Relaxed structures: amorphous Si70B30 oxynitride with 52% N

A learned potential made each cell by melting and quenching, and DFT then relaxed it at 0 K.

A cell of the glass, with its volume free (B12N30O27Si27), relaxed in r2SCAN+rVV10:
96
Lattice="10.4203 0 0 0 10.4203 0 0 0 10.4203" pbc="T T T"
O 4.55 1.2 0.353
N 9.563 2.781 0.398
N 2.449 10.315 0.449
N 0.806 5.759 0.598
B 3.793 0.19 0.874
Si 9.509 5.771 0.936
Si 1.813 8.793 0.882
N 3.004 7.547 1.027
O 9.556 9.868 1.022
N 8.713 7.345 1.067
Si 2.453 5.941 1.182
O 5.673 7.169 1.798
N 4.428 9.771 1.846
Si 4.365 8.086 1.895
Si 9.584 2.821 2.105
N 2.978 2.701 2.207
Si 7.341 7.688 2.166
N 9.29 4.675 2.303
Si 10.265 10.137 2.421
N 0.377 1.431 2.485
B 3.136 3.942 2.502
N 1.281 9.122 2.499
N 7.048 9.273 2.489
N 3.101 5.296 2.715
Si 5.775 10.249 2.842
Si 1.97 1.67 2.964
O 8.437 2.179 3.046
O 6.049 1.46 3.085
B 8.582 5.35 3.4
N 7.704 6.521 3.469
O 3.494 7.746 3.556
O 9.512 9.517 3.712
Si 1.861 8.328 3.866
Si 7.303 1.694 4.102
Si 3.756 6.15 4.129
O 1.032 6.923 4.117
O 5.278 5.811 4.346
O 4.998 9.99 4.309
N 2.292 1.269 4.529
O 8.751 4.766 4.608
O 0.04 2.834 4.821
Si 6.667 6.563 4.88
N 7.468 0.223 4.997
B 1.413 6.106 5.165
Si 8.927 9.873 5.175
O 6.21 8.047 5.33
O 1.858 9.086 5.29
O 7.373 2.696 5.39
Si 6.091 9.65 5.438
Si 0.804 1.544 5.454
Si 9.89 4.196 5.518
N 2.799 6.026 5.531
B 2.978 1.595 5.824
O 0.576 5.297 5.829
N 10.359 0.148 5.88
O 7.1 5.808 6.236
O 8.524 8.677 6.221
B 0.806 9.364 6.164
O 4.246 1.493 6.266
N 1.86 2.026 6.656
Si 7.916 2.933 6.926
O 9.309 3.756 6.925
O 5.649 10.152 6.93
B 5.062 0.925 7.243
Si 3.178 5.671 7.208
O 4.745 5.895 7.223
N 0.422 8.45 7.183
O 3.063 4.115 7.64
Si 6.26 5.397 7.611
Si 9.191 8.575 7.711
N 6.665 3.718 7.762
Si 2.157 2.863 8.085
N 8.213 1.712 8.167
N 2.057 6.424 8.349
O 2.35 9.511 8.395
Si 1.459 8.082 8.499
N 5.339 1.527 8.559
B 9.254 0.743 8.748
N 9.007 7.323 8.838
Si 6.763 2.406 8.893
N 8.919 9.764 8.917
N 2.901 1.701 9.046
N 6.58 6.288 8.967
B 7.79 6.737 8.964
N 0.939 3.612 9.075
N 0.229 1.189 9.163
Si 1.83 0.4 9.33
B 4.253 1.541 9.476
Si 1.568 5.162 9.551
B 0.133 2.576 9.731
N 0.724 8.372 10.059
O 8.701 4.931 10.167
O 7.162 3.04 10.343
Si 9.395 8.611 10.284
B 8.421 3.622 10.404
O 3.008 4.96 10.414

A cell of the glass, with its volume free (B12N30O29Si28), relaxed in r2SCAN+rVV10:
99
Lattice="10.497 0 0 0 10.497 0 0 0 10.497" pbc="T T T"
O 1.878 1.188 0.009
N 5.393 0.796 0.161
O 1.623 8.3 0.237
N 6.835 8.726 0.296
O 6.306 3.203 0.378
O 2.359 5.467 0.397
N 9.931 1.863 0.553
B 7.595 3.586 0.638
Si 3.752 4.707 0.582
O 0.249 4.632 0.719
Si 5.93 9.862 0.912
N 10.172 10.075 0.879
N 3.742 3.008 1.121
N 9.282 7.377 1.12
Si 0.177 8.441 1.052
Si 5.28 2.244 1.202
B 9.379 0.781 1.253
N 5.028 5.731 1.33
Si 2.478 1.803 1.376
N 8.043 3.44 2.04
N 8.13 0.857 2.111
O 3.086 0.552 2.274
O 1.449 2.595 2.349
B 7.505 2.112 2.379
O 0.826 7.784 2.405
N 7.577 5.941 2.533
N 5.336 9.662 2.481
Si 5.94 6.315 2.593
N 6.053 2.135 2.816
Si 8.778 7.2 2.782
B 7.706 4.519 2.904
N 8.016 8.707 3.104
Si 3.857 10.045 3.292
Si 8.176 10.348 3.536
B 0.938 2.472 3.577
Si 6.389 8.807 3.593
Si 1.572 8.158 3.759
N 3.201 8.537 3.787
N 5.635 7.326 3.891
O 0.124 3.464 4.1
O 7.144 4.219 4.152
O 0.622 9.38 4.215
Si 5.968 3.098 4.272
O 9.435 6.889 4.263
O 9.25 0.696 4.356
O 1.214 1.35 4.352
O 4.505 3.712 4.409
N 6.823 10.117 4.641
O 3.65 6.009 4.814
O 1.387 6.929 4.786
Si 0.175 0.235 4.91
N 4.172 0.311 4.858
Si 4.193 7.532 4.931
B 0.643 4.152 5.158
Si 5.743 0.676 5.275
N 2.035 3.845 5.51
Si 3.565 4.557 5.457
Si 10.476 6.723 5.55
N 6.349 2.181 5.72
N 10.307 5.041 5.944
B 3.128 0.471 5.953
O 3.113 1.79 6.342
B 2.031 2.621 6.273
N 4.624 8.085 6.406
O 10.393 10.376 6.439
N 2.481 9.842 6.607
O 0.883 2.228 6.846
B 9.33 4.585 6.886
N 8.888 3.122 7.037
O 4.085 4.484 6.979
N 0.158 7.71 7.005
Si 7.233 2.683 7.205
Si 0.894 9.399 7.27
Si 3.829 9.051 7.472
N 8.906 5.582 7.842
Si 10.185 2.373 7.892
N 6.567 4.111 7.889
O 4.801 10.345 8.013
O 6.874 1.418 8.212
Si 4.914 4.028 8.279
Si 9.965 6.858 8.369
O 9.898 1.031 8.702
O 4.538 2.466 8.663
Si 5.397 1.092 8.888
Si 7.674 4.998 8.883
O 3.138 8.439 8.854
N 1.007 9.698 8.933
O 0.275 3.408 9.01
O 8.953 7.86 9.151
O 0.606 6.225 9.397
B 1.968 8.805 9.513
N 4.662 4.991 9.648
N 6.931 6.188 9.92
Si 0.358 0.527 10.015
N 8.401 3.984 10.072
Si 9.968 3.432 10.448
B 5.647 5.751 10.394
Si 7.957 7.571 10.426
B 1.044 5.468 10.472

A cell of the glass, with its volume free (B12N32O28Si29), relaxed in r2SCAN+rVV10:
101
Lattice="10.8235 0 0 0 10.8235 0 0 0 10.8235" pbc="T T T"
N 9.976 5.411 0.041
Si 9.568 3.684 0.201
N 8.197 7.932 0.428
B 4.333 10.21 0.52
N 6.831 1.284 0.592
Si 8.489 6.196 0.566
N 10.5 2.358 0.806
N 4.399 8.767 0.773
Si 6.692 2.987 0.918
O 8.135 3.711 1.104
B 8.168 0.613 1.163
O 1.872 0.793 1.207
B 5.719 1.171 1.614
N 4.925 0.01 1.746
Si 0.639 1.531 1.953
O 5.648 2.486 2.103
Si 7.967 7.966 2.134
N 8.173 6.255 2.288
Si 5.097 9.206 2.29
N 8.203 0.392 2.497
O 6.576 8.625 2.542
N 0.1 0.131 2.916
O 1.163 2.738 2.863
O 9.691 4.201 3.194
O 9.103 8.646 3.154
B 1.01 10.005 3.377
Si 9.315 10.414 3.381
N 4.884 4.916 3.587
O 4.329 8.768 3.619
Si 8.606 5.328 3.717
Si 0.311 3.784 3.753
N 1.644 8.992 3.842
O 1.248 5.085 3.895
B 4.118 5.851 4.033
O 7.391 4.425 4.381
Si 3.031 8.372 4.505
Si 5.817 4.059 4.695
N 3.168 6.628 4.663
O 5.481 2.446 4.905
N 9.344 6.391 4.861
N 9.313 10.044 5.025
Si 9.052 8.255 5.081
O 2.938 1.614 5.195
N 0.296 3.059 5.264
Si 1.995 5.503 5.266
O 7.453 8.175 5.493
Si 4.443 1.622 5.874
Si 1.838 2.578 5.922
O 3.324 8.913 6.004
B 10.531 2.094 6.128
N 2.623 4.133 6.109
O 9.236 1.689 6.166
N 4.9 0.058 6.262
N 5.415 4.586 6.321
O 0.975 6.184 6.299
Si 8.93 0.105 6.423
Si 10.196 6.386 6.392
B 4.436 9.501 6.465
N 9.927 8.033 6.562
O 7.374 10.707 6.676
B 6.119 10.301 6.753
N 0.823 1.553 6.92
Si 6.93 7.885 7.016
Si 3.998 4.08 7.113
N 5.615 8.952 7.146
B 6.471 4.91 7.176
O 4.159 2.459 7.302
N 7.038 6.196 7.269
N 9.838 10.409 7.82
Si 0.608 0.257 7.993
N 9.802 5.622 7.983
O 1.618 9.794 7.95
Si 9.658 8.671 8.093
N 7.236 4.095 8.3
Si 8.168 5.637 8.418
N 8.002 8.233 8.445
O 3.826 5.009 8.45
N 7.204 1.584 8.631
O 2.709 7.548 8.618
B 7.944 2.722 8.723
N 10.817 7.834 9.136
Si 1.546 8.593 9.06
Si 2.968 6.089 9.312
Si 10.761 6.087 9.406
N 9.252 2.851 9.506
O 1.458 5.497 9.515
N 0.781 0.833 9.604
B 6.758 4.518 9.713
Si 7.366 0.559 9.884
O 5.747 7.574 9.946
Si 7.155 8.434 9.944
O 6.597 9.957 9.969
N 7.551 5.628 10.051
Si 10.092 1.436 10.219
O 3.656 0.101 10.368
O 5.953 3.798 10.542
O 1.728 9.306 10.516
Si 2.013 0.096 10.585
N 8.898 0.312 10.721
O 3.765 6.523 10.662
B 4.616 7.624 10.725

A cell of the glass, with its volume free (B12N30O29Si28), relaxed in r2SCAN+rVV10:
99
Lattice="10.8214 0 0 0 10.8214 0 0 0 10.8214" pbc="T T T"
B 4.241 4.104 0.072
N 7.62 7.078 0.143
O 2.078 9.131 0.091
O 9.689 0.194 0.45
B 8.624 8.008 0.487
B 2.894 10.237 0.472
O 5.066 6.98 0.893
N 7.462 2.932 1.286
B 10.77 10.773 1.267
O 0.865 0.923 1.415
O 5.728 1.082 1.393
O 9.042 5.118 1.484
N 4.273 4.529 1.565
O 2.071 3.057 1.728
Si 8.022 6.377 1.689
Si 1.801 8.909 1.756
N 8.857 7.862 1.909
N 0.183 9.534 1.941
O 3.026 10.077 1.865
B 6.688 1.879 1.966
Si 5.063 5.941 2.137
O 10.221 2.848 2.225
Si 8.82 3.659 2.194
Si 0.881 2.183 2.392
Si 3.245 3.709 2.637
N 6.726 5.849 2.648
N 1.768 7.573 2.837
Si 9.71 8.935 2.868
N 6.82 1.691 3.432
O 4.112 2.538 3.403
O 4.227 6.481 3.419
N 8.735 10.091 3.72
N 2.327 4.624 3.849
Si 2.647 6.351 3.793
N 8.497 4.014 3.861
N 1.311 1.915 4.061
Si 7.147 5.032 4.102
Si 5.513 2.549 4.22
Si 7.902 0.653 4.293
O 5.84 4.141 4.423
N 10.248 8.189 4.387
Si 1.14 8.253 4.361
O 1.55 9.836 4.379
Si 1.513 3.467 4.95
Si 1.675 0.492 5.033
N 9.174 1.585 5.123
Si 9.236 3.315 5.249
O 7.623 6.075 5.219
N 2.167 7.16 5.232
Si 9.03 9.107 5.176
O 10.796 3.847 5.411
N 6.851 0.057 5.546
O 3.214 0.525 5.552
N 7.536 8.458 5.661
N 5.285 2.025 5.826
B 7.124 7.12 5.926
B 6.838 9.624 6.217
B 6.308 1.17 6.334
N 2.534 3.103 6.29
Si 3.703 1.808 6.42
N 0.771 0.469 6.509
Si 9.913 0.789 6.481
O 9.371 10.053 6.467
O 8.326 3.625 6.621
O 6.183 6.873 6.879
Si 2.498 7.487 6.868
O 3.947 8.081 7.157
N 1.135 8.443 7.316
N 6.202 9.538 7.546
N 6.848 1.414 7.635
B 2.334 2.849 7.73
O 9.509 1.688 7.793
Si 5.44 8.021 7.758
Si 1.104 10.086 7.758
Si 8.109 2.56 7.868
N 1.899 6.305 7.985
B 0.686 7.183 7.993
N 3.277 1.795 8.122
N 10.228 6.847 8.434
O 1.517 3.624 8.526
O 2.536 10.363 8.458
Si 6.733 10.816 8.576
Si 2.325 4.985 8.927
O 10.814 10.386 8.902
B 3.055 0.655 9.052
O 8.176 10.554 9.211
O 7.834 3.181 9.347
O 5.455 7.495 9.266
B 9.763 7.639 9.33
O 5.773 0.26 9.813
Si 9.564 10.211 9.875
N 3.478 4.852 10.003
N 9.47 8.562 10.289
O 6.357 5.07 10.384
N 3.367 0.55 10.496
N 5.128 2.921 10.479
Si 6.758 3.5 10.549
Si 6.08 6.671 10.478
Si 4.934 1.258 10.785

A cell of the glass, with its volume free (B12N30O27Si27), relaxed in r2SCAN+rVV10:
96
Lattice="10.5797 0 0 0 10.5797 0 0 0 10.5797" pbc="T T T"
Si 7.065 0.581 0.386
N 10.486 3.602 0.366
N 10.03 8.712 0.403
B 5.536 2.428 0.529
O 2.125 5.114 0.45
Si 9.844 1.976 0.583
O 2.31 2.429 0.559
N 7.669 9.588 0.686
N 8.142 1.881 0.879
Si 9.535 4.965 0.956
O 3.633 6.945 0.979
N 5.512 1.045 1.073
Si 0.569 7.556 1.085
B 8.855 8.952 1.213
Si 4.6 8.162 1.348
O 5.988 3.413 1.402
N 10.198 6.335 1.717
N 0.238 1.407 1.913
Si 7.46 3.01 2.019
N 3.665 9.489 1.979
Si 1.834 2.121 2.079
N 8.433 4.415 2.197
Si 4.51 0.385 2.269
O 5.762 7.593 2.326
O 1.503 7.996 2.272
N 8.946 8.414 2.586
N 3.321 1.563 2.793
O 1.538 3.602 2.79
B 9.51 7.095 2.802
Si 2.299 9.161 3.032
Si 10.413 0.67 3.44
O 7.421 2.228 3.445
B 2.105 4.551 3.488
O 5.422 0.126 3.561
N 8.756 0.114 3.61
B 8.27 9.292 3.601
N 1.225 10.345 3.646
B 3.871 2.295 3.839
Si 8.419 5.125 3.866
Si 6.263 7.366 3.869
O 6.962 5.894 4.04
O 9.391 6.437 3.98
B 7.781 1.109 4.141
N 2.718 5.312 4.327
N 7.1 8.834 4.345
N 2.626 8.806 4.636
N 0.071 1.865 4.756
N 4.315 3.028 4.787
O 4.941 7.383 4.798
B 9.827 2.983 4.862
N 8.992 3.962 4.934
B 1.736 9.943 5.048
Si 6.032 10.146 4.968
N 7.083 0.816 5.388
Si 3.351 4.223 5.485
Si 3.906 8.35 5.57
O 0.436 9.454 5.744
N 2.368 0.453 5.981
N 4.714 9.825 6.032
Si 1.293 1.823 6.076
N 2.031 3.393 6.229
B 3.711 0.244 6.593
B 7.387 1.374 6.677
O 4.091 4.997 6.714
O 3.314 7.58 6.88
B 0.051 9.076 6.872
O 8.589 1.005 7.255
N 6.439 2.171 7.433
O 5.716 6.917 7.443
N 0.338 2.19 7.486
Si 4.18 6.373 7.514
Si 1.166 3.675 7.647
O 8.365 5.984 7.609
O 4.074 0.829 7.807
O 0.132 4.917 7.919
N 10.17 8.749 8.045
Si 9.471 1.9 8.283
Si 6.965 6.41 8.312
Si 5.499 1.219 8.533
Si 9.214 4.931 8.538
N 8.537 3.349 8.615
Si 6.779 3.361 8.648
O 6.437 4.955 8.879
O 2.094 3.675 8.958
O 3.643 6.171 9.022
N 6.517 0.042 9.324
O 7.317 7.691 9.259
Si 0.129 8.39 9.491
O 9.92 1.191 9.717
N 5.602 2.554 9.691
Si 6.686 9.013 9.938
O 9.084 5.577 10.055
N 1.375 7.434 10.113
Si 2.764 6.422 10.322
Si 1.572 3.714 10.475
O 5.229 8.592 10.504

A cell of the glass, with its volume free (B12N30O29Si28), relaxed in r2SCAN+rVV10:
99
Lattice="10.6368 0 0 0 10.6368 0 0 0 10.6368" pbc="T T T"
Si 4.098 5.532 0.056
N 7.123 9.446 0.265
B 5.65 9.567 0.3
Si 7.064 6.122 0.497
O 3.736 4.14 0.803
N 7.585 4.505 0.816
O 10.142 5.976 0.785
Si 3.366 8.291 0.826
B 8.621 1.741 1.067
O 3.521 6.695 1.059
O 9.922 8.88 1.073
Si 2.316 3.459 1.224
O 8.948 0.449 1.276
B 0.381 5.392 1.389
N 4.705 9.313 1.415
Si 8.441 9.545 1.446
O 1.964 8.747 1.457
N 7.08 7.133 1.785
B 7.163 3.651 1.885
N 7.586 2.271 1.972
N 2.472 2.127 2.122
N 1.396 4.757 2.062
Si 0.541 9.037 2.109
B 4.836 10.326 2.457
O 6.039 0.388 2.551
Si 2.289 0.739 2.828
O 6.288 4.126 2.858
B 6.898 1.403 3.019
O 8.335 9.198 3.078
N 0.864 10.495 3.107
B 1.976 5.251 3.197
Si 7.009 6.825 3.325
N 3.702 10.607 3.375
N 0.271 8.108 3.515
Si 9.298 8.286 4.104
N 2.64 5.591 4.214
N 5.659 6.284 4.191
N 8.382 6.852 4.342
N 7.069 1.561 4.447
Si 5.911 4.587 4.356
O 3.792 8.308 4.632
Si 0.74 9.488 4.558
Si 3.627 9.899 4.938
O 4.582 3.898 4.989
Si 4.795 7.246 5.325
N 7.321 4.426 5.361
O 2.048 9.923 5.439
Si 3.41 4.935 5.512
N 9.926 9.21 5.462
Si 7.638 2.747 5.708
Si 6.381 0.591 5.809
O 0.759 2.463 5.798
Si 8.293 5.845 5.766
O 5.86 8.309 5.844
N 4.66 0.149 6.043
N 7.57 10.027 6.329
O 9.69 5.261 6.379
B 10.357 1.846 6.521
N 4.167 6.195 6.471
N 9.117 2.664 6.554
N 6.561 1.992 6.781
N 2.371 4.583 6.813
Si 9.253 10.024 6.834
O 7.762 6.951 6.855
Si 7.034 8.43 6.91
Si 1.645 3.104 7.028
O 2.838 2.051 7.084
N 10.532 0.537 7.168
Si 3.878 0.903 7.46
Si 9.652 4.043 7.5
Si 3.042 5.874 7.74
O 2.045 7.123 7.971
N 0.386 3.24 8.217
N 2.9 10.448 8.323
Si 6.444 1.807 8.448
O 6.448 8.65 8.395
N 8.984 9.171 8.358
Si 1.104 10.58 8.415
O 4.859 1.549 8.57
B 10.115 8.302 8.697
O 10.014 6.941 8.765
N 0.763 8.939 8.784
O 7.356 0.56 8.932
N 8.856 4.738 8.858
B 1.965 8.119 8.882
O 3.454 5.405 9.215
B 8.962 6.168 9.189
Si 7.514 9.604 9.206
O 6.857 3.057 9.344
B 3.68 9.676 9.301
O 0.786 0.959 9.656
Si 0.223 2.48 9.802
N 3.102 8.466 9.771
O 4.95 10.002 9.805
O 7.995 6.745 9.946
Si 8.163 3.716 10.056
O 5.619 5.902 10.42
N 9.29 2.519 10.592
O 1.343 3.332 10.588
